Relaxed point defects in CaF2 (Pnma)

Each is one defect in a periodic cell, named by the atoms that it adds and removes. Nearby atoms may have rearranged, and its site needn't be the most stable one. Unless it was free, the lattice is the bulk crystal's, which may come from another functional.

One interstitial Cu atom (Ca24CuF48, charge +1), loosely relaxed in r2SCAN:
73
Lattice="5.9267 3.5631 6.9722 5.9267 -3.5631 -6.9722 0 7.1261 -6.9722" pbc="T T T"
F 6.078 2.656 -11.704
Ca 4.383 4.442 -11.256
F 8.039 4.456 -11.064
Ca 7.373 2.7 -9.769
F 5.802 4.568 -9.377
F 5.819 0.843 -9.249
F 2.817 4.383 -8.162
F 8.7 4.587 -8.163
Ca 4.388 2.678 -7.755
Ca 4.428 6.199 -7.796
Ca 10.357 6.205 -7.74
F 6.7 2.892 -7.628
F 6.701 6.265 -7.389
F 6.888 -0.881 -7.325
F 5.104 0.925 -6.47
F 5.024 4.447 -6.462
Ca 7.362 1.284 -6.361
Ca 1.454 4.327 -6.172
Ca 7.351 4.548 -6.117
F 8.984 2.808 -5.898
F 3.043 6.119 -5.875
F 3.086 2.624 -5.794
F 9.013 6.262 -5.811
Cu 7.593 -0.872 -5.102
F 6.099 2.707 -4.71
F 6.066 6.184 -4.65
F 5.816 -0.86 -4.523
Ca 4.376 0.925 -4.269
Ca 10.37 4.423 -4.274
Ca 4.406 4.461 -4.271
Ca 4.469 8.009 -4.288
F 8.061 0.919 -4.06
F 2.071 0.901 -3.994
F 2.093 4.429 -3.983
F 8.072 4.453 -3.968
F 8.023 7.982 -4.006
F 3.738 -0.886 -2.988
F 9.749 2.637 -2.974
F 3.805 2.678 -2.965
F 9.797 6.217 -2.993
F 3.75 6.256 -3.016
Ca 7.428 2.675 -2.717
Ca 7.437 6.22 -2.696
Ca 1.502 2.666 -2.646
Ca 7.485 -0.864 -2.469
F 5.766 7.909 -2.381
F 5.809 0.909 -2.34
F 5.774 4.438 -2.339
F 8.711 0.814 -1.173
F 2.805 0.852 -1.172
F 8.776 4.429 -1.166
F 2.822 4.506 -1.169
Ca 4.475 6.252 -0.851
Ca 4.509 2.686 -0.809
Ca 10.434 2.685 -0.789
F 6.714 9.582 -0.636
F 6.79 2.668 -0.527
F 6.784 6.188 -0.528
F 5.05 0.856 0.481
F 11.023 0.871 0.487
F 5.089 4.506 0.489
F 5.062 7.985 0.501
Ca 1.424 0.526 0.604
Ca 7.379 0.926 0.796
Ca 7.409 4.423 0.77
F 9.038 2.656 1.136
F 3.443 2.697 1.265
F 6.104 2.652 2.278
F 6.069 6.249 2.338
Ca 4.511 4.45 2.706
F 3.852 2.676 3.986
Ca 7.395 2.638 4.201
F 5.827 4.478 4.71

One interstitial Cu atom (Ca24CuF48, charge +3), loosely relaxed in r2SCAN:
73
Lattice="5.9267 3.5631 6.9722 5.9267 -3.5631 -6.9722 0 7.1261 -6.9722" pbc="T T T"
F 5.952 2.913 -11.534
Ca 4.188 4.457 -11.074
Ca 7.443 2.706 -9.645
F 5.858 4.564 -9.357
F 5.809 0.938 -9.316
F 8.71 4.452 -8.252
F 2.841 4.462 -8.138
Ca 4.734 6.095 -7.955
Ca 10.308 6.169 -7.805
Ca 4.415 2.638 -7.69
F 6.735 -0.929 -7.476
F 6.714 2.762 -7.515
F 6.887 6.243 -7.463
F 0.886 6.376 -7.31
F 5.098 0.853 -6.47
F 5.044 4.459 -6.446
Ca 7.369 1.012 -6.293
Ca 1.434 4.353 -6.276
Ca 7.385 4.461 -6.117
Ca 6.541 -2.567 -6.021
F 3.274 6.211 -6.038
F 8.967 2.72 -5.857
F 3.076 2.635 -5.767
F 8.995 6.141 -5.744
F 6.059 2.613 -4.673
F 5.956 -0.984 -4.561
F 6.106 6.053 -4.569
F 2.418 7.975 -4.471
Ca 4.365 0.888 -4.318
Ca 10.339 4.503 -4.274
F 8.105 0.762 -4.166
Ca 4.461 4.402 -4.236
F 2.115 4.607 -4.116
F 8.061 4.383 -3.952
Ca 5.052 7.973 -3.997
F 7.796 7.986 -3.946
F 2.057 0.952 -3.84
F 3.744 2.654 -2.977
F 9.755 2.693 -3.016
F 3.887 6.297 -3
F 3.717 -0.836 -2.945
F 9.716 6.228 -2.904
Ca 7.46 2.556 -2.8
Ca 7.509 -0.868 -2.707
Ca 1.438 2.825 -2.748
Ca 7.468 6.055 -2.599
F 5.798 0.85 -2.334
F 5.793 4.328 -2.325
F 5.891 8.099 -2.005
F 8.682 0.831 -1.409
F 2.773 4.51 -1.249
F 8.74 4.503 -1.126
F 3.124 0.832 -0.967
Ca 4.705 2.781 -0.979
Ca 10.269 2.783 -0.855
Ca 4.398 6.25 -0.723
F 6.894 2.656 -0.527
F 6.698 6.13 -0.478
F 10.409 0.924 0.507
F 4.976 4.404 0.545
F 5.081 8.06 0.535
F 5.184 0.895 0.622
Ca 7.62 0.899 0.685
Cu 3.17 0.836 0.857
F 3.122 2.594 0.858
Ca 7.352 4.433 0.895
F 8.974 2.797 1.262
F 6.064 6.253 2.304
F 6.116 2.797 2.395
Ca 4.511 4.48 2.788
F 3.864 2.544 3.883
Ca 7.41 2.736 4.391
F 5.714 4.413 4.802

One interstitial Cu atom (Ca24CuF48, charge -1), loosely relaxed in r2SCAN:
73
Lattice="5.9267 3.5631 6.9722 5.9267 -3.5631 -6.9722 0 7.1261 -6.9722" pbc="T T T"
F 5.963 2.611 -11.701
Ca 4.374 4.422 -11.343
F 7.797 4.376 -11.092
Ca 7.367 2.678 -9.705
F 5.666 4.393 -9.359
F 5.741 0.934 -9.306
F 2.773 4.435 -8.203
F 8.712 4.259 -8.084
Ca 10.27 6.182 -7.907
Ca 4.386 2.709 -7.839
Ca 4.379 6.246 -7.743
F 6.73 6.239 -7.601
F 6.667 2.743 -7.539
F 6.785 -0.819 -7.373
F 4.993 0.973 -6.526
F 5.03 4.471 -6.523
Ca 7.274 1.063 -6.213
Ca 1.372 4.391 -6.218
Ca 7.35 4.496 -6.246
F 2.983 6.124 -5.92
F 8.961 6.221 -5.896
F 3.083 2.689 -5.819
F 8.956 2.705 -5.815
F 5.845 -0.831 -4.754
F 5.998 2.69 -4.717
F 6.013 6.196 -4.691
Ca 4.321 0.939 -4.353
Ca 4.35 4.476 -4.354
Ca 10.304 4.451 -4.351
F 7.967 4.47 -4.063
Ca 4.556 8.061 -4.127
F 7.942 0.918 -4.016
F 2.042 0.952 -3.969
F 2.041 4.467 -4.043
F 8.022 7.927 -4.016
F 3.71 6.225 -3.077
F 9.694 6.209 -3.052
F 3.88 -0.899 -3.018
F 3.762 2.713 -3.028
F 9.623 2.766 -3.022
F 9.162 -1.076 -2.874
Ca 7.06 -0.901 -2.88
Ca 7.377 2.688 -2.793
Ca 7.394 6.16 -2.689
Ca 1.484 2.777 -2.634
F 5.682 0.98 -2.384
F 5.711 4.431 -2.362
F 5.717 7.592 -2.231
F 2.763 0.804 -1.251
F 8.78 0.995 -1.169
F 2.741 4.512 -1.238
F 8.718 4.5 -1.2
Ca 4.549 2.67 -0.897
Ca 10.374 2.715 -0.816
Ca 4.42 6.182 -0.825
F 6.808 2.678 -0.646
F 6.693 9.689 -0.636
F 6.782 6.145 -0.472
F 10.933 0.826 0.428
F 5.009 7.996 0.443
F 5.073 0.845 0.477
F 5.072 4.453 0.529
Ca 1.339 0.735 0.65
Ca 7.401 0.897 0.7
Ca 7.382 4.379 0.78
F 9.093 2.699 1.182
Cu 3.083 2.665 1.369
F 6.471 2.585 1.907
F 6.008 6.302 2.312
Ca 4.506 4.515 2.86
F 5.424 2.778 3.974
Ca 7.539 2.629 4.208
F 5.711 4.987 4.763

One interstitial Cu atom (Ca24CuF48, charge -3, atomic moments summing to 0.9 μB), loosely relaxed in r2SCAN:
73
Lattice="5.9267 3.5631 6.9722 5.9267 -3.5631 -6.9722 0 7.1261 -6.9722" pbc="T T T"
F 5.928 2.372 -11.794
Ca 4.596 4.422 -11.282
F 7.005 4.395 -11.093
Ca 7.395 2.72 -9.616
F 9.101 5.503 -9.647
F 5.733 0.969 -9.314
F 5.525 4.462 -9.116
F 2.762 4.427 -8.258
F 8.631 3.976 -7.932
Ca 10.288 6.149 -7.89
Ca 4.374 2.731 -7.817
Ca 4.405 6.216 -7.801
F 6.829 6.182 -7.614
F 6.607 -0.793 -7.402
F 6.585 2.675 -7.45
F 4.886 0.994 -6.51
F 5.02 4.487 -6.479
Ca 7.329 0.948 -6.184
Ca 1.319 4.412 -6.165
Ca 7.31 4.434 -6.202
F 2.967 6.022 -5.976
F 8.981 6.113 -5.911
F 3.074 2.736 -5.773
F 9.009 2.699 -5.675
F 5.864 -0.563 -4.739
F 5.958 2.756 -4.662
F 6.098 6.184 -4.709
Ca 10.267 4.412 -4.393
Ca 4.313 1.009 -4.309
Ca 4.321 4.551 -4.341
Ca 4.703 8.186 -4.228
F 8.16 7.913 -4.059
F 2.036 0.983 -3.98
F 2.07 4.505 -3.996
F 7.957 4.497 -4.033
F 7.941 0.986 -3.905
F 3.719 6.369 -3.176
F 3.873 -0.904 -3.1
F 9.763 6.205 -3.072
F 3.788 2.762 -2.951
F 9.559 2.812 -2.971
Ca 7.151 -0.835 -2.905
Ca 7.314 2.756 -2.786
Ca 7.475 6.214 -2.691
Ca 1.497 2.822 -2.575
F 5.714 4.53 -2.359
F 5.677 0.974 -2.349
F 5.829 7.658 -2.274
F 2.7 0.596 -1.398
F 2.663 4.694 -1.371
F 8.824 0.873 -1.212
F 8.7 4.559 -1.22
Ca 4.467 6.148 -0.914
Ca 4.562 2.656 -0.773
Ca 10.347 2.714 -0.835
F 6.661 9.666 -0.655
F 6.904 2.666 -0.623
F 6.854 6.187 -0.49
F 5.241 0.773 0.404
F 4.979 7.919 0.362
F 10.932 0.824 0.456
F 5.239 4.518 0.464
Ca 1.44 0.766 0.572
Ca 7.509 0.842 0.692
Ca 7.442 4.396 0.782
F 9.077 2.695 1.121
Cu 3.157 2.608 1.322
F 6.55 2.515 1.95
F 6.051 6.383 2.276
Ca 4.443 4.613 2.718
F 5.314 2.898 3.989
Ca 7.489 2.609 4.168
F 5.691 5.081 4.674

One interstitial Cu atom (Ca24CuF48, charge -2, atomic moments summing to 0.4 μB), loosely relaxed in r2SCAN:
73
Lattice="5.9267 3.5631 6.9722 5.9267 -3.5631 -6.9722 0 7.1261 -6.9722" pbc="T T T"
F 5.977 2.378 -11.837
Ca 4.568 4.456 -11.268
F 6.975 4.405 -11.05
F 9.075 5.581 -9.826
Ca 7.409 2.705 -9.628
F 5.775 0.946 -9.289
F 5.492 4.504 -9.091
F 2.75 4.41 -8.243
F 8.663 4.062 -7.996
Ca 10.251 6.129 -7.951
Ca 4.389 2.733 -7.82
Ca 4.38 6.213 -7.779
F 6.812 6.207 -7.582
F 6.635 2.692 -7.474
F 6.811 -0.835 -7.348
F 4.955 0.989 -6.529
F 5.029 4.477 -6.465
Ca 1.325 4.379 -6.182
Ca 7.328 4.457 -6.214
Ca 7.302 1.014 -6.126
F 2.952 6.01 -5.973
F 8.989 6.125 -5.926
F 3.081 2.699 -5.784
F 9.008 2.695 -5.7
F 5.857 -0.556 -4.728
F 5.999 2.717 -4.675
F 6.09 6.192 -4.701
Ca 10.277 4.449 -4.414
Ca 4.296 1.013 -4.328
Ca 4.345 4.524 -4.33
Ca 4.722 8.121 -4.26
F 8.153 7.932 -4.057
F 2.012 0.976 -3.989
F 2.082 4.493 -3.994
F 7.969 4.499 -4.041
F 7.971 0.959 -3.874
F 3.72 6.346 -3.165
F 3.833 -0.864 -3.07
F 9.788 6.212 -3.075
F 3.778 2.752 -2.959
F 9.609 2.827 -2.978
Ca 7.074 -0.826 -2.847
Ca 7.349 2.759 -2.772
Ca 7.485 6.22 -2.694
Ca 1.486 2.801 -2.62
F 5.714 4.514 -2.362
F 5.658 0.996 -2.343
F 5.816 7.67 -2.299
F 2.724 0.741 -1.312
F 2.738 4.582 -1.282
F 8.826 0.899 -1.219
F 8.713 4.541 -1.218
Ca 4.477 6.151 -0.915
Ca 4.518 2.65 -0.775
Ca 10.419 2.717 -0.822
F 6.647 9.652 -0.698
F 6.842 2.665 -0.633
F 6.827 6.163 -0.501
F 4.981 7.927 0.348
F 5.205 0.792 0.407
F 10.926 0.825 0.456
F 5.191 4.493 0.477
Ca 1.373 0.646 0.628
Ca 7.515 0.86 0.683
Ca 7.425 4.379 0.761
F 9.084 2.718 1.113
Cu 3.053 2.559 1.449
F 6.514 2.507 1.925
F 6.032 6.375 2.284
Ca 4.439 4.653 2.717
F 5.273 2.908 3.906
Ca 7.46 2.63 4.154
F 5.72 5.041 4.721

One interstitial Cu atom (Ca24CuF48, atomic moments summing to 0.6 μB), loosely relaxed in r2SCAN:
73
Lattice="5.9267 3.5631 6.9722 5.9267 -3.5631 -6.9722 0 7.1261 -6.9722" pbc="T T T"
F 6.048 2.696 -11.703
Ca 4.41 4.484 -11.237
F 8.024 4.469 -10.981
Ca 7.377 2.689 -9.741
F 5.786 0.959 -9.335
F 5.737 4.521 -9.319
F 2.808 4.428 -8.157
F 8.709 4.488 -8.163
Ca 4.379 2.712 -7.787
Ca 4.415 6.198 -7.774
Ca 10.288 6.185 -7.749
F 6.675 2.844 -7.602
F 6.61 -0.871 -7.548
F 6.747 6.23 -7.446
F 4.983 0.945 -6.476
F 5.019 4.456 -6.451
Ca 7.239 1.163 -6.327
Ca 1.441 4.374 -6.184
Ca 7.354 4.502 -6.153
F 8.934 2.744 -5.89
F 2.985 6.183 -5.894
F 3.067 2.684 -5.815
F 8.981 6.206 -5.819
Cu 8.165 -0.917 -5.245
F 6.059 2.668 -4.691
F 6.067 6.157 -4.654
F 5.897 -0.845 -4.476
Ca 4.402 4.424 -4.268
Ca 10.34 4.457 -4.28
Ca 4.499 7.939 -4.266
Ca 4.402 0.906 -4.241
F 2.121 0.946 -3.985
F 8.053 0.898 -4.021
F 8.042 4.427 -3.982
F 2.095 4.45 -4.002
F 8.06 7.951 -3.99
F 3.756 -0.877 -2.967
F 9.743 2.678 -2.965
F 3.763 6.207 -3.014
F 9.745 6.234 -3.007
F 3.805 2.683 -2.937
Ca 1.485 2.693 -2.667
Ca 7.405 2.661 -2.705
Ca 7.413 6.197 -2.701
Ca 7.393 -0.869 -2.593
F 5.779 4.425 -2.351
F 5.782 7.9 -2.393
F 5.781 0.925 -2.31
F 2.765 0.852 -1.178
F 8.685 0.869 -1.189
F 2.774 4.496 -1.168
F 8.723 4.455 -1.188
Ca 10.303 2.692 -0.769
Ca 4.432 6.254 -0.837
Ca 4.473 2.679 -0.748
F 6.653 9.596 -0.638
F 6.773 2.679 -0.516
F 6.783 6.225 -0.534
F 5.101 0.775 0.464
F 10.896 0.859 0.475
F 5.121 4.584 0.47
F 5.034 7.982 0.51
Ca 1.29 0.627 0.58
Ca 7.39 0.917 0.801
Ca 7.405 4.438 0.791
F 9.031 2.668 1.171
F 4.129 2.69 1.504
F 6.38 2.646 2.248
F 6.068 6.284 2.345
Ca 4.547 4.511 2.747
F 3.834 2.665 4.023
Ca 7.43 2.645 4.224
F 5.847 4.408 4.639

One interstitial Cu atom (Ca24CuF48, charge +2, atomic moments summing to 1 μB), loosely relaxed in r2SCAN:
73
Lattice="5.9267 3.5631 6.9722 5.9267 -3.5631 -6.9722 0 7.1261 -6.9722" pbc="T T T"
F 6.09 2.652 -11.725
Ca 4.378 4.433 -11.27
F 8.005 4.571 -11.168
Ca 7.339 2.712 -9.792
F 5.836 4.584 -9.428
F 5.823 0.743 -9.177
F 2.815 4.384 -8.169
F 8.68 4.603 -8.164
Ca 4.411 6.19 -7.788
Ca 4.364 2.672 -7.737
F 6.67 2.945 -7.669
Ca 10.332 6.197 -7.733
F 6.662 6.289 -7.357
F 7.055 -0.887 -7.018
F 5.123 0.892 -6.478
F 5.011 4.445 -6.455
Ca 7.332 1.389 -6.415
Ca 1.442 4.282 -6.164
Ca 7.34 4.591 -6.109
F 8.969 2.826 -5.899
F 3.028 6.103 -5.857
F 3.089 2.598 -5.786
F 9.018 6.284 -5.808
Cu 7.679 -0.858 -5.125
F 6.122 2.705 -4.735
F 6.051 6.194 -4.64
F 5.948 -0.85 -4.508
Ca 4.371 0.926 -4.289
Ca 10.358 4.406 -4.272
Ca 4.39 4.479 -4.273
Ca 4.523 7.996 -4.278
F 8.022 0.809 -4.165
F 2.063 0.895 -3.99
F 2.077 4.43 -3.974
F 8.067 4.462 -3.966
F 8.03 7.978 -4
F 3.782 -0.882 -3.008
F 9.69 2.594 -3.007
F 3.813 2.674 -2.981
F 9.836 6.207 -2.986
F 3.69 6.296 -3.032
Ca 7.395 2.688 -2.735
Ca 7.443 6.221 -2.692
Ca 1.532 2.666 -2.644
Ca 7.457 -0.856 -2.379
F 5.833 0.922 -2.37
F 5.752 7.89 -2.376
F 5.744 4.445 -2.341
F 2.768 0.841 -1.184
F 8.705 0.823 -1.177
F 8.778 4.419 -1.173
F 2.802 4.493 -1.173
Ca 4.476 6.259 -0.865
Ca 4.532 2.697 -0.844
Ca 10.378 2.677 -0.808
F 6.689 9.523 -0.664
F 6.792 2.669 -0.536
F 6.781 6.167 -0.53
F 5.019 0.878 0.473
F 11.039 0.89 0.481
F 5.075 4.5 0.493
F 5.052 7.976 0.51
Ca 1.393 0.419 0.566
Ca 7.377 0.937 0.803
Ca 7.413 4.416 0.763
F 9.049 2.658 1.151
F 3.471 2.708 1.28
F 6.11 2.651 2.295
F 6.072 6.247 2.355
Ca 4.588 4.461 2.726
F 3.82 2.689 3.966
Ca 7.434 2.627 4.206
F 5.844 4.545 4.782

One interstitial O atom (Ca24F48O, charge -2), loosely relaxed in r2SCAN:
73
Lattice="5.9267 3.5631 6.9722 5.9267 -3.5631 -6.9722 0 7.1261 -6.9722" pbc="T T T"
F 6.156 2.62 -11.743
Ca 4.602 4.646 -11.117
Ca 7.544 2.559 -9.643
F 5.826 0.923 -9.364
F 5.85 3.884 -9.317
F 8.825 4.331 -8.182
F 2.835 4.427 -8.157
Ca 4.524 2.677 -7.873
Ca 10.344 6.217 -7.771
Ca 4.285 6.263 -7.754
F 6.771 -0.884 -7.616
F 0.849 6.284 -7.562
F 6.969 6.201 -7.533
F 6.872 2.545 -7.419
F 5.114 4.469 -6.563
F 4.983 0.956 -6.485
Ca 7.416 4.397 -6.256
Ca 1.472 4.506 -6.229
Ca 7.336 0.748 -6.104
F 3.087 2.791 -5.925
F 9.048 6.1 -5.875
F 9.149 2.671 -5.805
F 3.098 6.226 -5.8
O 6.25 -0.899 -4.898
F 6.12 2.692 -4.709
F 6.042 6.159 -4.692
Ca 4.47 4.362 -4.358
Ca 10.384 4.521 -4.356
Ca 4.458 7.962 -4.364
Ca 4.633 0.72 -4.154
F 1.996 0.939 -4.088
F 2.156 4.426 -4.05
F 8.059 4.459 -4.059
F 7.956 7.978 -4.104
F 8.144 0.988 -3.965
F 2.222 7.906 -3.98
F 3.329 -0.841 -3.074
F 3.764 2.641 -3.067
F 9.682 6.262 -3.09
F 9.837 2.743 -2.994
F 3.91 6.15 -3.032
Ca 7.519 -0.91 -2.895
Ca 1.493 2.666 -2.778
Ca 7.423 6.242 -2.783
Ca 7.526 2.76 -2.685
F 5.442 -0.929 -2.541
F 5.83 4.439 -2.357
F 5.772 7.961 -2.39
F 5.829 1.412 -2.3
F 8.778 4.476 -1.256
F 8.831 0.943 -1.218
F 2.896 4.435 -1.182
F 2.871 1.005 -1.065
Ca 4.533 2.683 -0.852
Ca 10.422 2.676 -0.752
Ca 4.497 6.205 -0.826
F 6.804 6.264 -0.583
F 6.888 2.734 -0.463
F 5.161 0.852 0.442
F 5.117 8.013 0.414
F 10.915 0.822 0.493
F 5.176 4.474 0.456
Ca 7.48 0.868 0.682
Ca 7.517 4.529 0.714
Ca 1.375 0.988 0.851
F 9.037 2.685 1.114
F 3.214 2.698 1.186
F 5.968 2.652 2.241
F 6.06 6.324 2.256
Ca 4.459 4.512 2.615
F 3.918 2.659 3.953
Ca 7.166 2.664 4.132
F 5.767 4.492 4.575

One interstitial O atom (Ca24F48O), loosely relaxed in r2SCAN:
73
Lattice="5.9267 3.5631 6.9722 5.9267 -3.5631 -6.9722 0 7.1261 -6.9722" pbc="T T T"
F 5.983 2.669 -11.547
Ca 4.432 4.464 -11.262
F 8.036 4.467 -10.961
Ca 7.417 2.648 -9.703
F 5.736 0.906 -9.265
F 5.766 4.532 -9.287
F 2.823 4.503 -8.081
F 8.774 4.471 -8.132
Ca 4.614 6.253 -7.911
Ca 4.434 2.717 -7.752
Ca 10.402 6.271 -7.749
F 6.739 -0.82 -7.472
F 6.762 2.721 -7.511
F 6.858 6.256 -7.489
F 0.886 6.243 -7.393
F 5.064 0.938 -6.464
F 5.064 4.514 -6.458
Ca 7.385 0.944 -6.194
Ca 1.34 4.302 -6.196
Ca 7.41 4.474 -6.195
O 3.534 6.916 -6.004
F 3.055 2.676 -5.841
F 8.996 2.676 -5.827
F 9.042 6.279 -5.798
F 2.739 5.85 -5.337
F 6.064 -0.869 -4.656
F 6.075 2.688 -4.675
F 6.088 6.267 -4.648
Ca 4.425 0.891 -4.294
Ca 4.441 4.436 -4.259
Ca 10.354 4.483 -4.234
Ca 4.528 8.095 -4.246
F 2.106 0.891 -4.016
F 8.04 0.908 -4.003
F 8.045 4.472 -4.007
F 8.024 8.053 -3.992
F 2.025 4.335 -3.918
F 3.785 -0.876 -3.02
F 3.842 2.67 -3.012
F 9.733 2.678 -2.99
F 3.838 6.256 -2.998
F 9.708 6.282 -2.96
Ca 7.462 -0.881 -2.731
Ca 1.481 2.607 -2.663
Ca 7.421 2.685 -2.728
Ca 7.406 6.248 -2.725
F 5.799 0.846 -2.358
F 5.793 4.44 -2.365
F 5.817 8.065 -2.279
F 2.747 1.035 -1.274
F 8.786 0.913 -1.163
F 2.821 4.499 -1.179
F 8.766 4.482 -1.165
Ca 4.447 2.735 -0.824
Ca 10.371 2.721 -0.797
Ca 4.405 6.252 -0.793
F 6.809 2.704 -0.556
F 6.727 6.183 -0.563
F 5.188 1.02 0.409
F 11.006 0.926 0.503
F 5.077 4.474 0.49
F 5.02 8.018 0.516
Ca 7.448 0.927 0.763
Ca 1.468 1 0.767
Ca 7.397 4.432 0.774
F 9.03 2.692 1.143
F 3.089 2.756 1.131
F 6.08 2.727 2.337
F 6.027 6.233 2.302
Ca 4.43 4.474 2.679
F 3.828 2.705 3.998
Ca 7.432 2.697 4.323
F 5.783 4.439 4.666

One interstitial O atom (Ca24F48O, charge +2), loosely relaxed in r2SCAN:
73
Lattice="5.9267 3.5631 6.9722 5.9267 -3.5631 -6.9722 0 7.1261 -6.9722" pbc="T T T"
F 6.099 2.805 -11.602
Ca 4.37 4.397 -11.26
F 8.147 4.484 -10.886
Ca 7.457 2.676 -9.658
F 5.85 4.474 -9.362
F 5.812 0.916 -9.316
F 2.89 4.395 -8.087
F 8.799 4.513 -8.106
Ca 4.714 5.946 -8.082
Ca 10.348 6.262 -7.793
Ca 4.459 2.598 -7.726
F 6.791 -0.879 -7.508
F 6.771 2.725 -7.487
F 6.826 6.259 -7.44
F 1.362 6.437 -7.341
O 2.981 7.125 -6.965
F 5.101 0.842 -6.458
F 5.084 4.449 -6.438
Ca 7.412 0.968 -6.215
Ca 1.521 4.302 -6.153
Ca 7.426 4.458 -6.166
Ca 7.161 -2.386 -5.873
F 3.102 2.583 -5.818
F 9.074 2.753 -5.8
F 9.065 6.243 -5.777
F 3.086 6.118 -5.563
F 6.048 6.325 -4.656
F 6.024 -0.912 -4.584
F 6.056 2.648 -4.627
Ca 4.412 0.89 -4.289
Ca 10.365 4.489 -4.286
Ca 4.524 4.421 -4.21
Ca 4.491 8.024 -4.14
F 2.041 0.893 -4.044
F 8.053 0.908 -4.028
F 8.02 4.45 -3.982
F 2.175 4.475 -3.997
F 8.015 7.967 -3.962
F 3.724 -0.919 -3.064
F 3.768 2.656 -2.98
F 9.775 2.681 -2.992
F 3.901 6.234 -2.929
F 9.747 6.221 -2.943
Ca 1.423 2.707 -2.763
Ca 7.506 -0.835 -2.684
Ca 7.432 2.641 -2.685
Ca 7.439 6.195 -2.677
F 5.771 0.759 -2.343
F 5.811 4.375 -2.285
F 5.822 8.183 -2.193
F 2.86 1.006 -1.408
F 8.737 0.887 -1.193
F 8.721 4.379 -1.173
F 2.839 4.547 -1.156
Ca 10.375 2.674 -0.81
Ca 4.42 2.831 -0.825
Ca 4.466 6.316 -0.727
F 6.656 2.525 -0.487
F 6.771 6.202 -0.524
F 4.562 0.681 0.374
F 10.968 0.875 0.47
F 5.096 4.49 0.522
F 5.208 8.159 0.491
Ca 7.4 4.376 0.725
Ca 7.464 0.864 0.819
F 8.998 2.621 1.13
F 3.058 2.733 1.112
F 6.048 2.513 2.199
F 6.058 6.314 2.286
Ca 4.434 4.497 2.678
F 3.857 2.727 3.964
Ca 7.381 2.67 4.153
F 5.82 4.374 4.659

One interstitial O atom (Ca24F48O, charge -1, atomic moments summing to 0.8 μB), loosely relaxed in r2SCAN:
73
Lattice="5.9267 3.5631 6.9722 5.9267 -3.5631 -6.9722 0 7.1261 -6.9722" pbc="T T T"
F 6.096 2.688 -11.695
Ca 4.543 4.551 -11.174
F 8.072 4.465 -10.953
Ca 7.426 2.621 -9.699
F 5.803 0.897 -9.354
F 5.731 4.011 -9.21
F 2.851 4.407 -8.159
F 8.811 4.474 -8.162
Ca 4.496 6.255 -7.91
Ca 4.474 2.682 -7.833
Ca 10.451 6.198 -7.723
F 6.774 -0.871 -7.572
F 0.887 6.25 -7.553
F 6.881 2.612 -7.453
F 6.8 6.214 -7.488
F 5.015 0.961 -6.512
F 5.093 4.469 -6.519
Ca 1.523 4.474 -6.255
Ca 7.399 0.842 -6.168
Ca 7.391 4.422 -6.208
F 3.084 2.744 -5.882
F 9.021 6.136 -5.887
F 3.133 6.269 -5.865
F 9.101 2.644 -5.801
O 6.09 -0.894 -5.158
F 6.101 2.672 -4.69
F 6.058 6.199 -4.672
Ca 4.45 7.968 -4.37
Ca 4.441 4.43 -4.338
Ca 10.375 4.46 -4.32
Ca 4.538 0.805 -4.201
F 2.102 0.912 -4.065
F 2.112 4.465 -4.059
F 8.03 7.983 -4.065
F 8.069 0.866 -3.954
F 8.045 4.436 -4.039
F 3.764 2.706 -3.068
F 9.695 6.214 -3.08
F 3.479 -0.875 -2.974
F 5.729 -0.892 -3.027
F 9.757 2.673 -2.982
F 3.818 6.217 -3.022
Ca 1.508 2.666 -2.759
Ca 7.429 2.709 -2.717
Ca 7.437 6.229 -2.75
Ca 7.765 -0.914 -2.556
F 5.794 4.465 -2.358
F 5.802 7.949 -2.376
F 5.704 1.33 -2.226
F 8.799 0.805 -1.195
F 2.874 4.451 -1.174
F 8.764 4.467 -1.231
F 2.863 0.994 -1.135
Ca 4.496 2.692 -0.839
Ca 10.401 2.682 -0.773
Ca 4.482 6.212 -0.835
F 6.794 6.24 -0.557
F 6.885 2.71 -0.494
F 5.13 0.87 0.448
F 10.963 0.836 0.45
F 5.142 4.47 0.462
F 5.132 7.983 0.468
Ca 7.441 0.889 0.743
Ca 7.473 4.487 0.738
Ca 1.477 0.925 0.766
F 9.035 2.661 1.117
F 3.184 2.689 1.17
F 6.058 2.647 2.218
F 6.053 6.25 2.301
Ca 4.457 4.49 2.629
F 4.045 2.655 3.962
Ca 7.258 2.662 4.148
F 5.821 4.494 4.575
